Relaxed point defects in In2ZnGeN4 (Pmn21)

Each is one defect in a periodic cell, named by the atoms that it adds and removes. Nearby atoms may have rearranged, and its site needn't be the most stable one. Unless it was free, the lattice is the bulk crystal's, which may come from another functional.

In in place of one N atom (Ge8In17N31Zn8, charge +1, atomic moments summing to 0.7 μB), loosely relaxed in r2SCAN:
64
Lattice="6.744 5.8128 -5.4573 6.744 -5.8128 -5.4573 -6.744 5.8128 -5.4573" pbc="T T T"
N 6.747 5.034 -14.343
In 8.44 4.04 -13.566
In 5.047 4.053 -13.565
N 6.743 0.962 -11.735
N 3.373 0.758 -11.602
N 10.117 0.764 -11.609
N 1.826 3.919 -11.6
N 3.31 6.571 -11.569
N 1.804 9.806 -11.489
N 4.937 4.026 -11.409
N 8.563 4.023 -11.41
In 1.694 1.879 -10.892
In 5.019 1.926 -10.944
In 8.469 1.924 -10.943
Ge 3.312 4.834 -10.89
Zn 6.749 4.893 -10.873
In 1.688 7.759 -10.85
Zn 0.002 10.7 -10.913
In -0.055 4.925 -9.575
N 3.377 -0.889 -9.023
N 10.115 -0.882 -9.041
N 3.215 4.846 -9.001
N 6.744 5.04 -8.851
N 5.126 1.908 -8.8
N 8.36 1.912 -8.798
N 6.751 -0.731 -8.707
N -1.635 1.692 -8.735
N 1.635 1.699 -8.734
N -1.646 7.823 -8.676
N 1.627 7.807 -8.678
In 4.995 -1.984 -8.32
In 8.511 -1.999 -8.349
Ge 6.743 1.145 -8.271
Ge 0.001 0.927 -8.181
Zn 10.033 0.9 -8.153
In 5.023 3.972 -8.193
In 8.462 3.974 -8.186
Zn -3.314 6.712 -8.156
Zn 3.308 6.711 -8.16
Ge -0.013 6.989 -8.16
Zn 3.45 0.902 -8.149
In 1.694 3.685 -7.977
In -1.722 3.659 -7.938
Zn 6.786 -0.862 -6.533
N 6.745 1.141 -6.405
N 6.746 -4.884 -6.276
N -0.001 0.916 -6.31
N 4.955 -1.874 -6.099
N 3.438 0.758 -6.109
N 4.947 3.995 -6.039
N 1.795 3.929 -5.866
N -1.792 3.924 -5.837
In 5.052 -3.935 -5.435
Ge 3.437 -0.976 -5.425
In -1.707 1.773 -5.405
In 1.708 1.781 -5.426
In 5.057 1.95 -5.393
Ge -3.395 4.862 -5.418
Zn 0.004 4.922 -5.42
Ge 3.399 4.864 -5.435
N 3.533 -0.968 -3.534
N 1.592 1.746 -3.287
N -1.594 1.756 -3.269
Ge 0.001 0.945 -2.675

In in place of one N atom (Ge8In17N31Zn8, charge -1, atomic moments summing to 0.7 μB), loosely relaxed in r2SCAN:
64
Lattice="6.744 5.8128 -5.4573 6.744 -5.8128 -5.4573 -6.744 5.8128 -5.4573" pbc="T T T"
N 6.605 4.936 -14.334
In 4.977 3.878 -13.557
In 8.391 4.019 -13.649
N 6.713 0.982 -11.763
N 1.766 4.04 -11.658
N 10.126 0.782 -11.606
N 3.322 6.595 -11.613
N 8.537 3.966 -11.492
N 1.781 9.776 -11.452
N 4.884 3.929 -11.417
In 1.749 1.888 -11.305
In 4.966 1.848 -10.875
In 8.435 1.894 -10.928
Zn 6.709 4.824 -10.883
Zn 0.035 4.901 -10.933
Ge 3.308 4.86 -10.926
In 1.686 7.711 -10.85
N 3.433 -1.014 -9.06
N 3.396 5.078 -9.071
N 10.137 -0.896 -9.006
N 6.703 -0.718 -8.867
N 6.722 4.978 -8.879
N -0.047 5.178 -8.906
In 1.915 1.918 -8.752
N 5.32 1.871 -8.753
N 8.371 1.854 -8.77
N -1.646 7.68 -8.772
N -1.722 1.82 -8.737
N 1.545 7.726 -8.702
In 8.4 -1.887 -8.366
In 5.125 -1.948 -8.153
Zn 10.062 0.928 -8.16
Ge 6.843 0.996 -8.156
In -1.619 3.903 -8.192
In 4.968 3.928 -8.216
In 8.409 3.911 -8.154
Ge -0.066 6.882 -8.172
Zn 3.385 6.855 -8.171
Ge -0.19 0.868 -8.143
Zn 3.89 0.673 -8.049
In 1.686 4.343 -7.989
N 6.754 0.964 -6.293
N -3.288 6.467 -6.329
N -0.107 0.829 -6.235
N 3.432 0.7 -6.087
N 4.92 3.982 -6.052
N 4.981 -1.878 -6.006
N -1.773 3.939 -6.034
N 1.748 4.077 -5.815
In 1.665 1.884 -5.625
In -1.745 1.873 -5.452
In 5.059 1.929 -5.452
Ge -3.355 4.815 -5.488
Zn 6.721 4.9 -5.454
In 5.101 -3.957 -5.433
Ge 3.385 -1.041 -5.425
Ge 3.396 4.881 -5.399
Zn -0.081 4.953 -5.43
N 3.378 -1.032 -3.577
N 1.566 1.8 -3.384
N -1.573 1.851 -3.316
Zn 3.377 0.845 -2.871
Ge -0.024 0.919 -2.812
N -0.027 0.88 -0.954

In in place of one Zn atom (Ge8In17N32Zn7, charge +1), loosely relaxed in r2SCAN:
64
Lattice="6.744 5.8128 -5.4573 6.744 -5.8128 -5.4573 -6.744 5.8128 -5.4573" pbc="T T T"
N 6.747 5.065 -14.354
In 5.078 3.944 -13.638
In 8.415 3.944 -13.638
N 6.747 0.932 -11.756
N 3.359 6.561 -11.612
N 1.842 3.92 -11.521
N 4.967 3.97 -11.478
N 8.528 3.969 -11.478
N 1.797 9.798 -11.491
In 1.717 1.834 -10.909
In 5.049 1.888 -10.916
In 8.445 1.887 -10.917
Ge 3.398 4.833 -10.911
Zn 6.747 4.893 -10.92
In 1.727 7.743 -10.905
N 3.361 -0.923 -9.046
N 10.132 -0.923 -9.046
N 3.362 4.877 -9.046
N 6.747 5.062 -8.888
N 6.747 -0.754 -8.845
N -1.581 1.849 -8.752
N 1.586 1.849 -8.752
N 5.161 1.855 -8.756
N 8.333 1.855 -8.756
N 0.003 5.048 -8.81
N -1.576 7.666 -8.747
N 1.582 7.666 -8.747
In 5.048 -1.906 -8.247
In 8.447 -1.906 -8.247
Zn 3.383 0.914 -8.188
Zn 10.111 0.914 -8.188
Ge 0.002 0.978 -8.188
Ge 6.747 1.002 -8.207
In 5.075 3.941 -8.193
In 8.419 3.941 -8.193
Zn 3.368 6.724 -8.194
Ge 0.003 6.813 -8.16
In -1.698 3.911 -8.139
In 1.704 3.911 -8.14
N 6.747 -4.871 -6.317
N 0.003 0.923 -6.322
N 6.747 1.017 -6.322
N 3.391 0.748 -6.155
N -3.351 6.56 -6.165
N 3.357 6.56 -6.165
N 4.909 -1.892 -6.063
N -1.784 3.953 -5.99
N 1.791 3.952 -5.991
N 4.954 3.986 -6.034
In 5.034 -3.979 -5.452
Ge 3.352 -0.979 -5.453
In 6.748 -0.933 -5.482
In -1.69 1.857 -5.462
In 1.696 1.857 -5.462
Ge -3.366 4.839 -5.454
Ge 3.373 4.839 -5.454
Zn 6.748 4.899 -5.469
In 5.023 1.931 -5.447
Zn 0.004 4.897 -5.45
N 3.388 -0.936 -3.588
N -1.583 1.829 -3.303
N 1.589 1.828 -3.303
Zn 3.381 0.912 -2.736
Ge 0.003 0.976 -2.729

In in place of one Ge atom (Ge7In17N32Zn8, charge -1), relaxed in r2SCAN:
64
Lattice="6.744 5.8128 -5.4573 6.744 -5.8128 -5.4573 -6.744 5.8128 -5.4573" pbc="T T T"
N 6.744 4.836 -14.429
In 5.061 3.889 -13.642
In 8.428 3.889 -13.642
N 6.744 0.937 -11.775
N 3.377 6.574 -11.618
N 8.541 3.95 -11.476
N 1.79 3.995 -11.496
N 4.948 3.95 -11.476
N 1.815 9.76 -11.503
In 1.719 1.906 -10.936
In 5.041 1.868 -10.912
In 8.447 1.868 -10.912
Ge 3.377 4.845 -10.916
Zn 6.746 4.885 -10.875
In 1.701 7.691 -10.911
N 3.399 4.914 -9.055
N 3.368 -0.934 -9.039
N 10.12 -0.934 -9.04
N 6.744 -0.741 -8.89
N 0.001 5.047 -8.878
N 5.181 1.846 -8.759
N 8.307 1.846 -8.759
N -1.783 1.947 -8.817
N 1.783 1.946 -8.816
N 6.745 5.048 -8.833
N -1.595 7.617 -8.755
N 1.595 7.617 -8.755
In 5.072 -1.86 -8.187
In 8.417 -1.86 -8.187
Zn 3.398 0.934 -8.197
Zn 10.09 0.934 -8.197
In 0 0.97 -8.201
Ge 6.745 0.987 -8.183
In 5.056 3.92 -8.195
In 8.433 3.919 -8.196
In -1.706 3.956 -8.187
In 1.707 3.956 -8.187
Zn 3.381 6.727 -8.187
Ge 0 6.779 -8.188
N 6.745 -4.878 -6.29
N 6.745 0.939 -6.313
N 3.368 0.762 -6.16
N -3.366 6.555 -6.165
N 3.367 6.555 -6.166
N 0 0.925 -6.105
N 4.954 -1.817 -6.038
N 4.931 3.948 -6.046
N -1.786 3.974 -6.013
N 1.787 3.975 -6.013
In 5.027 -3.907 -5.48
Ge 3.368 -0.967 -5.459
Zn 6.745 -0.913 -5.457
In 5.044 1.879 -5.455
Ge -3.372 4.833 -5.451
Ge 3.374 4.834 -5.452
Zn 0.001 4.897 -5.469
Zn 6.745 4.861 -5.496
In -1.705 1.895 -5.419
In 1.706 1.895 -5.42
N 3.346 -0.898 -3.597
N -1.586 1.867 -3.247
N 1.586 1.867 -3.247
Zn 3.363 0.915 -2.73
Ge 0.001 0.982 -2.709
